Relaxed structures: Fm-3m AgCl(100) on Pnma CaSnO3(010)

2 cells of AgCl(100) on 1 of CaSnO3(010), with [010] along [001]; the film is strained by +3.3% and +0.1% in the plane and −1.4% along its normal. The learned potential PET-MAD placed the film on the substrate, for up to three pairs of terminations. DFT then relaxed up to 6 Å on each side of the interface, with the rest of the substrate held and the rest of the film rigid, and the same atoms of each slab alone.

The interface (16 Ag, 10 Ca, 16 Cl, 30 O and 10 Sn atoms), relaxed in r2SCAN+rVV10:
82
Lattice="5.5101 0 0 0 5.6828 0 0 0 53.76" pbc="T T F"
O 3.226 2.615 7.217
O 5.038 5.455 7.219
Ca 2.883 0.353 7.407
Ca 5.385 3.196 7.407
O 1.038 1.751 8.783
O 1.718 4.591 8.784
Sn 0.018 0.011 9.175
Sn 2.738 2.852 9.174
O 3.804 1.102 9.596
O 4.463 3.944 9.596
O 0.571 0.222 11.149
O 2.184 3.063 11.149
Ca 5.439 2.531 11.163
Ca 2.826 5.372 11.163
O 3.842 1.141 12.692
O 4.423 3.982 12.692
Sn 0 0 13.117
Sn 2.755 2.841 13.117
O 1.087 1.7 13.543
O 1.668 4.542 13.543
Ca 2.678 0.306 15.089
O 3.325 2.624 15.089
Ca 0.077 3.147 15.089
O 4.94 5.465 15.089
O 1.087 1.7 16.635
O 1.668 4.542 16.635
Sn 0 0 17.06
Sn 2.755 2.841 17.06
O 3.842 1.141 17.486
O 4.423 3.982 17.486
O 0.57 0.218 19.032
Ca 5.433 2.535 19.032
O 2.185 3.059 19.032
Ca 2.832 5.377 19.032
O 3.85 1.144 20.563
O 4.415 3.986 20.563
Sn 2.755 2.835 20.994
Sn 0 5.676 20.994
O 1.095 1.686 21.441
O 1.66 4.528 21.441
Ca 2.66 0.293 23.002
O 3.333 2.622 22.956
Ca 0.094 3.135 23.001
O 4.931 5.463 22.956
O 1.146 1.633 24.525
O 1.607 4.475 24.525
Sn 5.47 0.015 24.906
Sn 2.794 2.857 24.906
O 3.759 1.066 25.283
O 4.504 3.907 25.283
Ag 2.952 0.048 27.184
Ag 5.311 2.89 27.185
Cl 0.297 0.186 27.496
Cl 2.455 3.028 27.496
Ag 0.055 0.033 30.146
Cl 2.818 0.064 30.061
Ag 2.689 2.874 30.146
Cl 5.436 2.906 30.06
Ag 2.748 0.079 32.798
Cl 5.503 0.079 32.798
Cl 2.748 2.921 32.798
Ag 5.503 2.921 32.798
Cl 2.748 0.079 35.512
Ag 5.503 0.079 35.512
Ag 2.748 2.921 35.512
Cl 5.503 2.921 35.512
Ag 2.748 0.079 38.225
Cl 5.503 0.079 38.225
Cl 2.748 2.921 38.225
Ag 5.503 2.921 38.225
Cl 2.748 0.079 40.938
Ag 5.503 0.079 40.938
Ag 2.748 2.921 40.938
Cl 5.503 2.921 40.938
Cl 0.01 0.092 43.616
Cl 2.765 2.933 43.616
Ag 2.764 0.091 43.738
Ag 0.009 2.932 43.738
Ag 0.001 0.088 46.287
Ag 2.756 2.93 46.287
Cl 2.755 0.093 46.483
Cl 0 2.935 46.483

The strained slab of Fm-3m AgCl(100) alone (16 Ag and 16 Cl atoms), relaxed in r2SCAN+rVV10:
32
Lattice="5.5101 0 0 0 5.6828 0 0 0 33.6" pbc="T T F"
Cl 2.303 2.379 7.222
Cl 5.063 5.224 7.231
Ag 4.975 2.207 7.571
Ag 2.23 5.039 7.57
Ag 5.503 0.085 9.896
Ag 2.756 2.925 9.886
Cl 2.74 0.086 10.071
Cl 5.502 2.927 10.072
Ag 2.736 0.07 12.727
Cl 5.491 0.07 12.727
Cl 2.736 2.911 12.727
Ag 5.491 2.911 12.727
Cl 2.736 0.07 15.44
Ag 5.491 0.07 15.44
Ag 2.736 2.911 15.44
Cl 5.491 2.911 15.44
Ag 2.736 0.07 18.153
Cl 5.491 0.07 18.153
Cl 2.736 2.911 18.153
Ag 5.491 2.911 18.153
Cl 2.736 0.07 20.867
Ag 5.491 0.07 20.867
Ag 2.736 2.911 20.867
Cl 5.491 2.911 20.867
Cl 5.508 0.082 23.545
Cl 2.753 2.924 23.545
Ag 2.753 0.081 23.666
Ag 5.508 2.922 23.666
Ag 5.5 0.079 26.216
Ag 2.745 2.92 26.216
Cl 2.744 0.084 26.412
Cl 5.499 2.925 26.412

The interface (16 Ag, 10 Ca, 16 Cl, 30 O and 10 Sn atoms), relaxed in r2SCAN+rVV10:
82
Lattice="5.5101 0 0 0 5.6828 0 0 0 53.76" pbc="T T F"
O 3.768 1.106 7.058
O 4.495 3.949 7.057
Sn 5.419 0.029 7.469
Sn 2.847 2.871 7.469
O 1.173 1.613 7.807
O 1.582 4.454 7.808
Ca 2.654 0.288 9.34
Ca 0.101 3.129 9.34
O 3.332 2.624 9.423
O 4.933 5.465 9.424
O 1.091 1.69 10.927
O 1.663 4.531 10.928
Sn 2.755 2.835 11.381
Sn 0 5.676 11.382
O 3.842 1.141 11.805
O 4.423 3.982 11.805
O 0.57 0.218 13.351
Ca 5.433 2.535 13.351
O 2.185 3.059 13.351
Ca 2.832 5.377 13.351
O 3.842 1.141 14.897
O 4.423 3.982 14.897
Sn 0 0 15.322
Sn 2.755 2.841 15.322
O 1.087 1.7 15.748
O 1.668 4.542 15.748
Ca 2.678 0.306 17.293
O 3.325 2.624 17.293
Ca 0.077 3.147 17.293
O 4.94 5.465 17.293
O 1.087 1.7 18.839
O 1.668 4.542 18.839
Sn 0 0 19.265
Sn 2.755 2.841 19.265
O 3.842 1.141 19.69
O 4.423 3.982 19.69
O 0.573 0.223 21.229
Ca 5.432 2.531 21.224
O 2.18 3.065 21.228
Ca 2.831 5.373 21.223
O 3.821 1.126 22.772
O 4.44 3.967 22.772
Sn 0.01 0.011 23.204
Sn 2.74 2.853 23.204
O 1.06 1.728 23.611
O 1.69 4.569 23.611
Ca 2.827 0.346 25.007
Ca 5.432 3.188 25.008
O 3.251 2.611 25.155
O 5.008 5.453 25.155
Ag 5.391 0.077 27.426
Ag 2.852 2.918 27.423
Cl 0.13 2.821 27.692
Cl 2.603 5.662 27.69
Cl 5.445 0.041 30.243
Cl 2.78 2.882 30.243
Ag 2.693 0.071 30.356
Ag 0.023 2.912 30.357
Cl 2.719 0.002 33
Ag 5.474 0.002 33
Ag 2.719 2.844 33
Cl 5.474 2.844 33
Ag 2.719 0.002 35.713
Cl 5.474 0.002 35.713
Cl 2.719 2.844 35.713
Ag 5.474 2.844 35.713
Cl 2.719 0.002 38.427
Ag 5.474 0.002 38.427
Ag 2.719 2.844 38.427
Cl 5.474 2.844 38.427
Ag 2.719 0.002 41.14
Cl 5.474 0.002 41.14
Cl 2.719 2.844 41.14
Ag 5.474 2.844 41.14
Cl 2.736 0.015 43.818
Cl 5.491 2.857 43.818
Ag 5.491 0.014 43.94
Ag 2.736 2.855 43.94
Ag 2.728 0.012 46.489
Ag 5.483 2.853 46.489
Cl 5.482 0.017 46.685
Cl 2.727 2.858 46.685
